Relaxed structures from a DFT study of one Kr atom in amorphous silicon oxycarbide with 9% C and no H (modelled as Si42C10O64)

They can include metastable forms, forms that only their symmetry keeps from distorting, and reference structures, such as a clean host or a free molecule. Many lattices were held, and may come from another functional. Learned potentials proposed many of the starting structures, and made any amorphous part.

A cell of the film with one added Kr (10 C, 1 Kr, 64 O and 42 Si atoms), relaxed in r2SCAN+rVV10:
117
Lattice="12.1767 0.158 0.2167 0.1586 11.6059 -0.4266 0.2166 -0.4225 12.1184" pbc="T T T"
Si 0.796 10.469 -0.28
Si 2.357 4.063 0.131
O 7.17 9.528 0.185
Si 4.458 6.03 0.279
C 4.884 7.854 0.528
C 3.697 2.807 0.562
Si 3.091 8.605 0.649
Si 11.915 4.844 0.84
Si 5.43 3.303 0.93
O 3.456 0.155 1.028
O 10.73 5.908 1.019
O 6.426 1.992 1.055
C 11.371 3.062 1.133
C 1.673 7.458 1.117
Si 9.425 2.881 1.227
O 0.515 10.105 1.274
C 8.316 4.513 1.392
Si 7.698 9.904 1.641
C 1.27 4.544 1.689
O 7.55 11.468 1.697
Si 3.13 1.55 1.791
O 3.786 5.76 1.826
O 3.137 9.647 1.893
Si 9.526 5.675 2.023
Si 0.554 8.655 1.991
O 9.246 9.688 2.032
O 1.563 1.751 2.193
O 11.274 8.145 2.23
Si 2.208 6.063 2.282
Si 5.726 7.763 2.306
Si 7.269 1.414 2.353
Si 0.501 2.975 2.393
O 8.917 7.099 2.411
O 8.759 2.063 2.493
O 5.685 3.896 2.452
O 6.379 6.321 2.584
O 6.885 8.871 2.573
Si 6.984 4.815 2.725
Si 9.802 8.395 2.791
O 5.227 10.867 2.993
O 3.914 1.583 3.21
Si 4.052 9.763 3.202
O 10.181 4.937 3.328
O 4.624 8.251 3.421
O 0.93 8.864 3.556
O 6.466 1.531 3.772
O 2.007 6.54 3.859
Si 5.064 0.78 4.024
O 12.193 3.103 4.167
O 7.694 4.574 4.176
O 9.78 8.451 4.4
O 3.146 10.337 4.38
Si 9.255 4.637 4.643
Si 1.121 7.698 4.666
O 9.806 3.252 5.281
O 11.887 7.152 5.275
Si 10.293 7.381 5.501
Si 3.46 11.427 5.54
O 4.683 0.601 5.604
Si 11.398 2.996 5.585
O 9.508 5.951 5.551
Kr 8.57 11.456 5.725
O 2.131 0.928 5.958
O 1.696 8.451 6
O 11.738 1.603 6.36
O 11.775 4.162 6.656
O 9.941 8.049 6.911
O 3.33 10.485 6.867
O 0.793 10.92 6.945
Si 0.86 0.897 6.969
Si 1.892 9.693 7.058
Si 11.128 4.558 8.101
O 1.315 1.852 8.205
O 9.576 4.039 8.246
O 11.275 6.163 8.207
Si 10.318 7.451 8.354
O 1.844 9.076 8.543
O 2.343 4.369 8.806
O 7.033 3.365 9.127
O 11.022 8.718 9.063
Si 1.313 3.14 9.226
O 4.946 4.944 9.169
O 9.012 6.92 9.159
O 3.349 6.992 9.22
Si 8.647 3.285 9.348
O 11.974 3.873 9.29
O 9.125 1.733 9.454
Si 3.421 5.368 9.544
Si 2.305 8.15 9.77
O 4.64 2.486 9.966
Si 5.692 3.745 9.981
O 9.87 10.961 10.081
O 6.867 7.88 10.23
O 1.135 7.192 10.4
Si 10.558 9.519 10.386
O 3.598 0.167 10.589
Si 8.404 7.432 10.564
Si 9.877 0.957 10.661
O 11.46 1.329 10.662
O 8.848 3.998 10.789
Si 3.542 1.751 10.929
C 1.797 2.486 10.916
O 5.296 9.846 11.016
O 9.486 8.534 11.094
C 2.655 9.23 11.281
O 11.876 9.733 11.261
Si 3.889 10.593 11.268
O 0.502 4.962 11.368
C 3.17 5.226 11.372
Si 6.107 8.541 11.507
Si 0.354 1.49 11.635
Si 1.565 6.184 11.605
O 8.224 6.3 11.713
C 6.047 4.285 11.794
Si 7.895 4.712 11.911
O 0.95 0.045 12.105
O 9.271 1.505 12.066

A cell of the film with one added Kr (10 C, 1 Kr, 64 O and 42 Si atoms), relaxed in r2SCAN+rVV10:
117
Lattice="11.4653 -0.0098 0.0348 -0.0104 11.7536 -0.1837 0.0364 -0.1831 11.8966" pbc="T T T"
Si 0.857 6.267 -0.063
Si 11.255 8.873 -0.098
O 1.063 7.875 -0.029
Si 8.116 8.593 0.118
O 3.34 0.612 0.288
Si 2.54 3.957 0.334
Si 5.296 9.466 0.253
O 0.18 10.327 0.421
O 9.247 5.419 0.528
Si 5.563 3.94 0.598
O 1.116 3.337 0.827
Si 8.703 3.952 0.953
C 9.781 8.254 0.955
O 3.903 9.231 1.101
C 6.901 9.498 1.214
Si 9.973 6.467 1.538
C 3.885 3.929 1.596
C 7.866 1.149 1.676
C 0.26 5.883 1.671
C 7.017 4.074 1.783
Si 3.124 0.206 1.854
O 4.108 6.781 1.937
Si 0.353 10.882 1.915
O 11.155 0.587 2.025
Si 0.154 3.962 2.002
Si 7.479 11.166 2.009
C 9.928 3.237 2.124
O 1.937 10.974 2.146
O 9.065 10.804 2.205
O 4.537 11.413 2.203
Si 9.779 1.369 2.371
Si 3.739 8.29 2.415
O 6.783 6.857 2.485
Si 9.621 9.305 2.519
O 2.83 1.552 2.65
Si 6.954 2.468 2.74
Si 6.853 8.452 2.732
Si 3.883 5.4 2.753
O 2.141 8.115 2.863
Si 3.898 2.687 3.034
O 9.339 6.208 3.028
O 11.129 9.776 2.993
Si 6.724 5.367 3.131
Si 1.219 6.725 3.123
O 5.42 2.118 3.188
O 0.825 3.557 3.446
O 8.373 8.717 3.424
C 5.226 8.955 3.541
O 6.713 11.283 3.483
O 5.208 5.017 3.594
Si 5.153 10.787 3.559
Si 9.426 3.14 3.946
O 9.882 1.556 4.048
C 2.477 5.681 3.976
O 7.801 2.9 4.078
O 0.029 6.788 4.272
O 3.249 3.164 4.474
Si 10.069 6.015 4.479
Si 1.877 4.055 4.574
O 7.412 5.432 4.604
O 10.018 4.392 4.8
O 4.163 11.229 4.77
O 4.583 6.978 5.125
Si 5.477 8.281 5.24
Si 3.072 6.605 5.46
O 9.323 6.743 5.701
O 6.942 7.788 5.712
Si 7.742 6.389 5.862
O 2.145 7.908 5.876
O 1.131 4.101 6.032
Si 4.128 10.656 6.291
O 4.961 9.272 6.388
O 3.376 5.771 6.832
O 2.663 10.303 6.887
O 7.499 5.602 7.237
Si 1.974 8.859 7.214
O 5.009 -0.034 7.272
Si 0.896 4.459 7.604
O 0.455 9.177 7.683
O 1.248 6.006 8.035
O 10.835 4.538 8.199
Si 2.82 6.373 8.24
O 1.914 3.499 8.443
O 2.824 7.997 8.36
O 10.294 7.296 8.506
O 9.468 10.04 8.6
Si 5.787 0.051 8.658
O 6.618 1.431 8.684
Si 10.652 8.874 8.712
O 4.577 3.08 8.847
Si 7.463 5.345 8.829
O 6.858 10.623 8.772
Si 10.429 5.811 9.204
O 7.016 3.867 9.253
Si 3.229 3.782 9.36
O 3.454 5.422 9.379
O 6.367 6.39 9.413
Si 6.001 2.668 9.534
O 8.888 5.509 9.558
Si 8.249 10.521 9.627
O 4.549 0.209 9.719
Kr 0.235 0.887 10.058
O 11.079 8.965 10.249
O 11.36 5.785 10.576
O 8.245 9.27 10.65
O 8.287 0.157 10.743
O 3.02 3.105 10.824
Si 6.081 6.59 10.992
O 5.236 7.979 11.147
Si 4.757 0.468 11.308
C 5.906 2.058 11.374
O 5.433 10.767 11.496
O 8.626 2.756 11.552
O 5.543 5.144 11.569
Si 7.721 1.389 11.724
O 7.492 6.966 11.697
O 2.304 5.322 11.753

A cell of the film with one added Kr (10 C, 1 Kr, 64 O and 42 Si atoms), relaxed in r2SCAN+rVV10:
117
Lattice="11.4653 -0.0098 0.0348 -0.0104 11.7536 -0.1837 0.0364 -0.1831 11.8966" pbc="T T T"
Si 0.856 6.265 -0.061
Si 11.256 8.871 -0.096
O 1.064 7.874 -0.025
Si 8.116 8.593 0.121
O 3.341 0.611 0.288
Si 2.539 3.955 0.336
Si 5.296 9.465 0.256
O 0.177 10.328 0.419
O 9.246 5.42 0.531
Si 5.563 3.94 0.599
O 1.115 3.335 0.829
Si 8.703 3.952 0.956
C 9.781 8.253 0.958
O 3.903 9.23 1.103
C 6.901 9.497 1.216
Si 9.974 6.466 1.541
C 3.885 3.927 1.598
C 7.865 1.148 1.676
C 0.26 5.881 1.674
C 7.017 4.073 1.786
Si 3.124 0.205 1.854
O 4.109 6.78 1.939
Si 0.351 10.883 1.913
O 11.153 0.588 2.022
Si 0.154 3.96 2.004
Si 7.477 11.165 2.01
C 9.928 3.237 2.126
O 1.935 10.974 2.144
O 9.064 10.804 2.207
O 4.536 11.412 2.205
Si 9.777 1.368 2.37
Si 3.738 8.289 2.417
O 6.784 6.856 2.487
Si 9.621 9.305 2.521
O 2.829 1.551 2.651
Si 6.953 2.467 2.741
Si 6.853 8.451 2.735
Si 3.883 5.398 2.755
O 2.141 8.114 2.865
Si 3.897 2.685 3.035
O 9.34 6.206 3.031
O 11.128 9.778 2.994
Si 6.724 5.366 3.133
Si 1.22 6.723 3.126
O 5.42 2.117 3.189
O 0.824 3.555 3.449
O 8.373 8.717 3.426
C 5.225 8.953 3.543
O 6.712 11.283 3.485
O 5.208 5.015 3.595
Si 5.152 10.786 3.561
Si 9.426 3.138 3.948
O 9.88 1.552 4.046
C 2.478 5.679 3.977
O 7.8 2.897 4.08
O 0.03 6.785 4.274
O 3.249 3.161 4.476
Si 10.07 6.012 4.482
Si 1.877 4.054 4.576
O 7.412 5.43 4.606
O 10.018 4.389 4.804
O 4.162 11.227 4.772
O 4.584 6.975 5.126
Si 5.477 8.279 5.242
Si 3.072 6.601 5.462
O 9.323 6.741 5.704
O 6.942 7.787 5.713
Si 7.742 6.388 5.864
O 2.146 7.905 5.876
O 1.133 4.104 6.034
Si 4.128 10.653 6.293
O 4.96 9.27 6.39
O 3.377 5.768 6.833
O 2.663 10.3 6.889
O 7.498 5.601 7.239
Si 1.974 8.854 7.215
O 5.011 -0.037 7.273
Kr 10.991 1.058 7.32
Si 0.89 4.451 7.607
O 0.454 9.174 7.683
O 1.248 5.999 8.037
O 10.829 4.54 8.2
Si 2.818 6.367 8.241
O 2.822 7.991 8.361
O 1.908 3.493 8.452
O 10.292 7.296 8.508
O 9.472 10.04 8.605
Si 5.79 0.05 8.659
O 6.62 1.431 8.684
Si 10.653 8.871 8.714
O 4.574 3.075 8.847
Si 7.461 5.345 8.831
O 6.862 10.624 8.774
Si 10.426 5.811 9.206
O 7.012 3.868 9.254
Si 3.226 3.777 9.363
O 3.453 5.417 9.38
O 6.365 6.391 9.414
Si 6 2.667 9.534
O 8.885 5.51 9.562
Si 8.252 10.522 9.631
O 4.553 0.206 9.72
O 11.083 8.961 10.25
O 11.357 5.787 10.579
O 8.297 0.161 10.742
O 8.246 9.272 10.655
O 3.021 3.101 10.827
Si 6.08 6.59 10.993
O 5.235 7.979 11.149
Si 4.758 0.467 11.309
C 5.907 2.057 11.374
O 5.435 10.767 11.499
O 8.627 2.757 11.554
O 5.544 5.144 11.571
Si 7.722 1.39 11.724
O 7.492 6.966 11.697
O 2.302 5.319 11.754

A cell of the film with one added Kr (10 C, 1 Kr, 64 O and 42 Si atoms), relaxed in r2SCAN+rVV10:
117
Lattice="11.4653 -0.0098 0.0348 -0.0104 11.7536 -0.1837 0.0364 -0.1831 11.8966" pbc="T T T"
Si 0.859 6.268 -0.055
Si 11.258 8.865 -0.085
O 1.071 7.875 0.003
Si 8.114 8.587 0.127
O 3.334 0.615 0.28
Si 2.538 3.956 0.335
Si 5.293 9.463 0.253
O 0.16 10.332 0.415
O 9.245 5.426 0.529
Si 5.56 3.941 0.6
O 1.113 3.338 0.827
Si 8.699 3.96 0.953
C 9.779 8.251 0.962
O 3.899 9.226 1.1
C 6.897 9.495 1.214
Si 9.973 6.467 1.543
C 3.883 3.928 1.597
C 7.867 1.154 1.675
C 0.26 5.881 1.677
Si 3.111 0.21 1.845
C 7.014 4.076 1.786
O 4.105 6.779 1.941
Si 0.339 10.889 1.908
O 11.146 0.594 2.012
Si 0.153 3.964 2.003
Si 7.473 11.167 1.998
C 9.924 3.248 2.121
O 1.923 10.979 2.134
O 9.056 10.803 2.205
O 4.516 11.41 2.2
Si 9.776 1.382 2.366
Si 3.735 8.289 2.417
O 6.775 6.858 2.49
Si 9.615 9.306 2.524
O 2.822 1.556 2.644
Si 6.952 2.469 2.741
Si 6.847 8.453 2.733
Si 3.88 5.397 2.756
O 2.139 8.116 2.869
Si 3.894 2.685 3.033
O 9.337 6.209 3.032
O 11.122 9.785 2.994
Si 6.72 5.367 3.134
Si 1.219 6.725 3.128
O 5.417 2.117 3.186
O 0.821 3.557 3.448
O 8.366 8.714 3.424
C 5.22 8.956 3.542
O 6.692 11.294 3.459
O 5.205 5.013 3.597
Si 5.139 10.788 3.553
Si 9.427 3.151 3.943
O 9.9 1.573 4.041
C 2.475 5.679 3.98
O 7.803 2.897 4.079
O 0.028 6.794 4.275
O 3.246 3.16 4.474
Si 10.069 6.021 4.482
Si 1.874 4.053 4.576
O 7.41 5.431 4.607
O 10.018 4.399 4.803
O 4.161 11.23 4.774
O 4.585 6.975 5.122
Si 5.475 8.281 5.239
Si 3.074 6.603 5.462
O 9.32 6.75 5.702
O 6.94 7.789 5.712
Si 7.741 6.391 5.864
O 2.151 7.908 5.879
Kr 8.729 11.116 5.852
O 1.13 4.098 6.036
Si 4.135 10.655 6.295
O 4.961 9.268 6.39
O 3.38 5.768 6.832
O 2.671 10.304 6.896
O 7.501 5.604 7.239
Si 1.983 8.857 7.219
O 5.028 -0.041 7.273
Si 0.896 4.457 7.608
O 0.463 9.173 7.688
O 1.253 6.004 8.037
O 10.836 4.541 8.205
Si 2.825 6.369 8.241
O 1.909 3.493 8.45
O 2.832 7.992 8.363
O 10.292 7.295 8.503
O 9.499 10.045 8.649
Si 5.802 0.046 8.662
O 6.628 1.43 8.688
Si 10.667 8.865 8.724
O 4.575 3.07 8.847
Si 7.463 5.346 8.831
O 6.873 10.622 8.789
Si 10.428 5.813 9.209
O 7.012 3.869 9.252
Si 3.228 3.775 9.361
O 3.458 5.415 9.379
O 6.367 6.391 9.414
Si 6.002 2.666 9.534
O 8.888 5.509 9.563
Si 8.261 10.523 9.649
O 4.56 0.205 9.717
O 11.111 8.928 10.255
O 11.36 5.797 10.581
O 8.248 9.268 10.664
O 8.302 0.162 10.755
O 3.021 3.101 10.826
Si 6.078 6.59 10.992
O 5.233 7.978 11.145
Si 4.757 0.467 11.307
C 5.905 2.058 11.375
O 5.43 10.768 11.502
O 8.622 2.765 11.551
O 5.54 5.143 11.569
Si 7.722 1.396 11.727
O 7.487 6.962 11.701
O 2.303 5.32 11.753

A cell of the film with one added Kr (10 C, 1 Kr, 64 O and 42 Si atoms), relaxed in r2SCAN+rVV10:
117
Lattice="11.4653 -0.0098 0.0348 -0.0104 11.7536 -0.1837 0.0364 -0.1831 11.8966" pbc="T T T"
Si 0.843 6.265 -0.061
Si 11.24 8.867 -0.092
O 1.05 7.873 -0.023
Si 8.104 8.584 0.127
O 3.321 0.58 0.288
Si 2.515 3.958 0.343
Si 5.289 9.46 0.263
O 0.16 10.324 0.423
O 9.239 5.417 0.526
Si 5.546 3.939 0.6
O 1.095 3.336 0.836
Si 8.689 3.95 0.946
C 9.767 8.249 0.962
O 3.893 9.227 1.108
C 6.892 9.491 1.224
Si 9.961 6.463 1.54
C 3.867 3.931 1.593
C 7.861 1.14 1.673
C 0.247 5.882 1.674
C 7.004 4.077 1.774
Si 3.105 0.186 1.855
O 4.097 6.779 1.942
Si 0.336 10.875 1.919
O 11.143 0.581 2.027
Si 0.132 3.965 2.002
Si 7.467 11.16 2.014
C 9.913 3.235 2.115
O 9.052 10.798 2.216
O 1.919 10.958 2.154
O 4.515 11.404 2.22
Si 9.768 1.365 2.37
Si 3.728 8.287 2.422
O 6.771 6.854 2.489
Si 9.607 9.298 2.528
O 2.804 1.545 2.626
Si 6.941 2.464 2.715
Si 6.842 8.447 2.742
Si 3.871 5.396 2.755
O 2.13 8.112 2.87
Si 3.874 2.678 3.007
O 9.326 6.202 3.029
O 11.115 9.768 2.999
O 5.401 2.11 3.141
Si 6.716 5.363 3.131
Si 1.209 6.722 3.127
O 8.361 8.71 3.434
O 0.791 3.561 3.451
O 6.699 11.283 3.487
O 5.199 5.011 3.589
C 5.213 8.95 3.552
Si 5.14 10.782 3.572
Si 9.42 3.141 3.935
O 9.876 1.558 4.046
O 7.798 2.898 4.043
C 2.465 5.675 3.979
O 0.018 6.782 4.274
O 3.213 3.148 4.442
Si 10.058 6.012 4.48
Si 1.854 4.05 4.569
O 7.402 5.434 4.608
O 10 4.39 4.801
O 4.159 11.226 4.79
O 4.578 6.964 5.133
Si 5.465 8.272 5.248
Si 3.064 6.592 5.465
O 9.316 6.744 5.701
O 6.933 7.787 5.717
Si 7.737 6.39 5.867
O 2.14 7.896 5.882
O 1.119 4.088 6.032
Kr 5.724 3.062 6.185
Si 4.122 10.644 6.308
O 4.95 9.259 6.399
O 3.365 5.753 6.834
O 2.657 10.288 6.902
O 7.506 5.612 7.249
Si 1.968 8.841 7.223
O 5.006 -0.052 7.295
Si 0.878 4.445 7.604
O 0.447 9.155 7.69
O 1.236 5.991 8.035
O 10.817 4.531 8.198
Si 2.808 6.351 8.243
O 1.888 3.477 8.447
O 2.817 7.975 8.367
O 10.272 7.285 8.514
O 9.464 10.032 8.607
Si 5.779 0.029 8.685
O 6.613 1.406 8.739
Si 10.641 8.86 8.717
Si 7.448 5.337 8.838
O 6.851 10.601 8.787
O 4.542 3.035 8.916
Si 10.411 5.798 9.209
O 6.979 3.864 9.258
Si 3.192 3.757 9.38
O 3.434 5.395 9.382
O 6.357 6.39 9.417
Si 5.984 2.653 9.568
O 8.873 5.486 9.57
Si 8.244 10.509 9.637
O 4.535 0.182 9.737
O 11.069 8.953 10.253
O 11.347 5.779 10.578
O 8.288 0.147 10.748
O 8.24 9.259 10.66
O 2.964 3.084 10.84
Si 6.067 6.587 10.995
O 5.225 7.977 11.152
Si 4.744 0.455 11.322
C 5.892 2.046 11.397
O 8.61 2.75 11.548
O 5.437 10.765 11.517
O 5.523 5.141 11.567
Si 7.712 1.378 11.727
O 7.477 6.959 11.705
O 2.29 5.322 11.757

A cell of the film with one added Kr (10 C, 1 Kr, 64 O and 42 Si atoms), relaxed in r2SCAN+rVV10:
117
Lattice="11.4653 -0.0098 0.0348 -0.0104 11.7536 -0.1837 0.0364 -0.1831 11.8966" pbc="T T T"
Si 0.882 6.278 -0.058
Si 11.286 8.884 -0.086
O 1.093 7.886 -0.018
Si 8.146 8.607 0.124
O 3.368 0.62 0.293
Si 2.562 3.965 0.336
Si 5.325 9.479 0.26
O 0.205 10.341 0.43
O 9.272 5.434 0.536
Si 5.588 3.954 0.6
O 1.139 3.347 0.834
Si 8.728 3.966 0.957
C 9.809 8.267 0.964
O 3.931 9.246 1.107
C 6.929 9.51 1.219
Si 10.002 6.48 1.546
C 3.91 3.942 1.598
C 7.887 1.161 1.677
C 0.289 5.894 1.678
C 7.041 4.087 1.785
Si 3.149 0.218 1.861
O 4.135 6.795 1.937
Si 0.377 10.899 1.923
O 11.178 0.603 2.032
Si 0.179 3.973 2.009
Si 7.502 11.178 2.013
C 9.952 3.249 2.128
O 9.089 10.819 2.21
O 1.961 10.988 2.154
O 4.56 11.425 2.216
Si 9.796 1.379 2.37
Si 3.765 8.303 2.419
O 6.814 6.869 2.487
Si 9.647 9.32 2.527
O 2.851 1.567 2.653
Si 6.974 2.481 2.74
Si 6.881 8.463 2.737
Si 3.91 5.414 2.754
O 2.168 8.13 2.869
Si 3.92 2.701 3.037
O 9.371 6.219 3.037
O 11.153 9.794 3.003
Si 6.752 5.379 3.133
Si 1.25 6.737 3.13
O 5.441 2.13 3.188
O 8.4 8.731 3.43
O 0.849 3.573 3.455
C 5.253 8.962 3.547
O 6.738 11.294 3.489
O 5.235 5.033 3.595
Si 5.178 10.795 3.568
Si 9.441 3.151 3.946
O 9.88 1.562 4.045
C 2.51 5.696 3.98
O 7.816 2.917 4.08
O 0.061 6.794 4.281
O 3.275 3.179 4.478
Si 10.102 6.02 4.487
Si 1.904 4.073 4.579
O 7.441 5.442 4.606
O 10.042 4.396 4.805
O 4.189 11.231 4.784
O 4.621 6.985 5.144
Si 5.515 8.289 5.244
Si 3.107 6.611 5.47
O 9.356 6.744 5.712
O 6.983 7.799 5.706
Si 7.774 6.396 5.864
O 2.184 7.914 5.892
Kr 0.796 0.816 6.015
O 1.158 4.146 6.035
Si 4.178 10.66 6.307
O 5.022 9.286 6.396
O 3.405 5.769 6.838
O 2.73 10.292 6.929
O 7.52 5.612 7.239
Si 2.023 8.855 7.238
O 5.057 -0.019 7.276
Si 0.921 4.475 7.612
O 0.503 9.183 7.702
O 1.284 6.014 8.059
O 10.859 4.558 8.201
Si 2.859 6.368 8.252
O 1.931 3.499 8.446
O 2.873 7.989 8.379
O 10.322 7.313 8.513
O 9.516 10.062 8.611
Si 5.829 0.062 8.666
O 6.659 1.443 8.696
Si 10.692 8.887 8.722
O 4.596 3.065 8.848
Si 7.483 5.36 8.832
O 6.901 10.635 8.779
Si 10.451 5.827 9.21
O 7.027 3.886 9.256
Si 3.25 3.772 9.362
O 3.493 5.409 9.383
O 6.391 6.409 9.415
Si 6.025 2.677 9.538
O 8.91 5.523 9.559
Si 8.29 10.537 9.635
O 4.587 0.214 9.724
O 11.114 8.975 10.26
O 11.378 5.802 10.585
O 8.328 0.174 10.749
O 8.283 9.285 10.658
O 3.04 3.103 10.829
Si 6.108 6.606 10.995
O 5.262 7.994 11.153
Si 4.786 0.479 11.313
C 5.931 2.071 11.377
O 5.465 10.782 11.507
O 8.651 2.771 11.556
O 5.571 5.159 11.573
Si 7.747 1.403 11.726
O 2.325 5.328 11.749
O 7.521 6.981 11.698

A cell of the film with one added Kr (10 C, 1 Kr, 64 O and 42 Si atoms), relaxed in r2SCAN+rVV10:
117
Lattice="11.471 -0.129 0.153 -0.1281 11.8684 0.2918 0.1527 0.2932 11.757" pbc="T T T"
Si 3.899 5.396 0.28
O 10.337 5.02 0.423
O 3.35 6.893 0.436
O 7.369 7.141 0.364
Si 11.146 6.379 0.538
O 10.113 7.528 1.08
Si 3.741 8.255 1.207
O 6.819 0.23 1.366
O 8.408 3.699 1.434
O 0.845 6.319 1.472
O 4.144 4.665 1.721
O 5.288 8.078 1.744
Si 6.771 7.364 1.862
O 2.544 8.279 2.338
Si 8.254 4.663 2.749
Si 1.309 7.222 2.716
Si 9.703 7.351 2.662
C 6.646 5.713 2.787
O 9.487 5.728 2.875
Si 5.092 4.767 3.058
C 8.038 8.037 3.227
Si 6.839 11.731 3.25
O 8.258 10.919 3.393
O 0.027 11.437 3.522
O 5.515 3.317 3.649
C 11.289 7.97 3.553
O 5.627 10.63 3.591
O 1.791 6.057 3.745
O 8.452 3.593 3.951
Si 0.027 9.883 4.039
O 10.287 1.528 4.15
Si 6.855 6.868 4.22
O 4.269 5.496 4.281
Si 8.386 9.546 4.304
Si 0.083 0.7 4.436
C 7.161 1.112 4.474
O 5.624 7.941 4.468
Si 8.821 2.162 4.615
O 4.224 1.338 4.688
O 1.589 1.255 4.752
Si 2.951 6.206 4.85
Si 5.593 9.548 4.836
Si 5.58 2.236 4.865
O 1.454 9.903 4.916
O 3.026 7.806 5.113
C 9.976 9.474 5.225
Si 10.673 7.703 5.341
O 7.118 5.922 5.521
O 9.679 6.428 5.62
Si 2.927 1.258 5.676
C 7.149 9.825 5.712
Si 1.978 8.755 5.934
O 4.432 9.944 5.899
O 9.158 2.559 6.148
Si 7.187 11.643 6.141
O 2.456 5.602 6.275
O 11.12 11.73 6.321
O 5.373 2.989 6.381
Si 8.355 6.118 6.545
C 0.496 7.846 6.494
Si 9.912 10.688 6.616
O 2.865 2.567 6.65
O 8.657 11.705 6.837
O 6.098 0.105 6.851
O 3.244 11.99 7.096
Si 1.27 6.272 7.158
O 8.061 7.566 7.211
Si 7.062 8.805 7.283
O 11.503 5.102 7.377
O 5.514 8.215 7.444
O 2.732 9.01 7.371
Si 4.312 9.327 7.449
Si 4.17 2.908 7.579
Si 8.997 2.958 7.675
C 8.684 4.834 7.851
O 10.093 9.755 7.917
Si 4.617 11.966 8.046
Si 11.008 8.438 8.094
O 7.753 2.08 8.247
Si 10.303 5.529 8.4
O 10.318 2.589 8.589
O 3.562 4.013 8.64
O 1.838 6.665 8.645
O 10.195 7.129 8.638
O 7.35 9.67 8.652
C 4.835 1.592 8.789
C 4.635 10.381 8.985
O 0.547 9.037 9.08
Si 6.51 2.29 9.269
O 6.322 3.926 9.271
Si 7.59 4.952 9.358
O 7.203 6.506 9.56
O 1.195 3.33 9.668
Si 1.484 7.875 9.688
O 10.775 4.869 9.769
Si 6.234 9.933 9.812
Si 11.066 3.275 9.867
Si 2.724 3.738 10.025
O 2.738 8.735 10.147
Si 3.876 1.089 10.354
Si 3.427 10.161 10.432
O 5.847 8.505 10.504
O 2.737 11.662 10.457
O 7.028 1.729 10.718
O 8.341 4.504 10.708
O 0.606 7.209 10.828
O 3.174 2.427 10.867
Si 6.506 7.093 10.884
O 6.732 10.965 10.99
O 2.996 4.946 11.064
O 10.325 2.892 11.278
O 5.504 5.909 11.345
O 4.881 0.599 11.529
Si 6.487 0.449 11.572
Si 9.434 4.161 11.84
O 3.877 9.859 11.999
Kr 10.407 11.176 11.95

A cell of the film with one added Kr (10 C, 1 Kr, 64 O and 42 Si atoms), relaxed in r2SCAN+rVV10:
117
Lattice="11.471 -0.129 0.153 -0.1281 11.8684 0.2918 0.1527 0.2932 11.757" pbc="T T T"
Si 3.905 5.398 0.274
O 10.325 5.036 0.414
O 3.352 6.892 0.436
O 7.374 7.139 0.364
Si 11.141 6.39 0.531
O 10.114 7.543 1.078
Si 3.744 8.255 1.206
O 6.814 0.23 1.365
O 8.414 3.698 1.432
O 0.841 6.33 1.464
O 4.154 4.665 1.713
O 5.29 8.076 1.742
Kr 1.175 2.916 1.874
Si 6.773 7.362 1.862
O 2.546 8.28 2.337
Si 8.258 4.662 2.747
Si 1.31 7.224 2.712
Si 9.705 7.353 2.661
C 6.649 5.71 2.786
O 9.491 5.729 2.87
Si 5.095 4.764 3.055
C 8.038 8.035 3.227
Si 6.838 11.729 3.248
O 8.256 10.916 3.389
O 0.025 11.433 3.521
O 5.514 3.312 3.644
C 11.291 7.968 3.554
O 5.625 10.627 3.589
O 1.794 6.052 3.733
O 8.456 3.591 3.947
Si 0.027 9.88 4.041
O 10.277 1.515 4.161
Si 6.856 6.866 4.22
O 4.268 5.491 4.276
Si 8.386 9.544 4.302
Si 0.08 0.694 4.437
C 7.158 1.109 4.472
O 5.624 7.938 4.466
Si 8.816 2.159 4.617
O 4.22 1.335 4.686
O 1.586 1.244 4.764
Si 2.949 6.201 4.843
Si 5.593 9.545 4.834
Si 5.577 2.233 4.861
O 1.455 9.9 4.915
O 3.024 7.801 5.109
C 9.975 9.47 5.224
Si 10.672 7.699 5.34
O 7.117 5.919 5.52
O 9.679 6.424 5.618
Si 2.927 1.252 5.679
C 7.148 9.824 5.709
Si 1.979 8.751 5.933
O 4.431 9.941 5.897
O 9.149 2.561 6.149
Si 7.187 11.641 6.138
O 2.451 5.596 6.267
O 11.119 11.722 6.322
O 5.374 2.986 6.376
Si 8.355 6.116 6.543
C 0.495 7.843 6.492
Si 9.909 10.684 6.615
O 2.865 2.562 6.651
O 8.656 11.703 6.835
O 6.1 0.104 6.85
O 3.246 11.985 7.098
Si 1.269 6.269 7.154
O 8.062 7.566 7.207
Si 7.063 8.804 7.281
O 11.501 5.1 7.375
O 5.515 8.214 7.443
O 2.734 9.004 7.369
Si 4.313 9.325 7.448
Si 4.171 2.906 7.575
Si 8.996 2.958 7.676
C 8.683 4.834 7.85
O 10.089 9.751 7.917
Si 4.619 11.964 8.046
Si 11.008 8.437 8.092
O 7.756 2.08 8.254
Si 10.302 5.529 8.398
O 10.321 2.592 8.586
O 3.564 4.015 8.632
O 1.84 6.662 8.64
O 10.195 7.129 8.638
O 7.351 9.67 8.649
C 4.837 1.591 8.786
C 4.636 10.38 8.983
O 0.551 9.038 9.073
Si 6.509 2.293 9.27
O 6.32 3.929 9.267
Si 7.589 4.954 9.356
O 7.208 6.51 9.557
O 1.196 3.334 9.668
Si 1.487 7.874 9.682
O 10.775 4.871 9.767
Si 6.237 9.936 9.81
Si 11.068 3.278 9.864
Si 2.727 3.741 10.018
O 2.741 8.732 10.144
Si 3.876 1.087 10.348
Si 3.429 10.158 10.429
O 5.854 8.509 10.506
O 2.737 11.66 10.453
O 7.021 1.735 10.723
O 8.337 4.503 10.706
O 0.604 7.212 10.82
O 3.179 2.429 10.857
Si 6.512 7.096 10.883
O 6.734 10.971 10.985
O 3.005 4.949 11.055
O 10.324 2.896 11.274
O 5.508 5.912 11.339
O 4.877 0.597 11.527
Si 6.483 0.452 11.571
Si 9.433 4.165 11.835
O 3.879 9.857 11.996
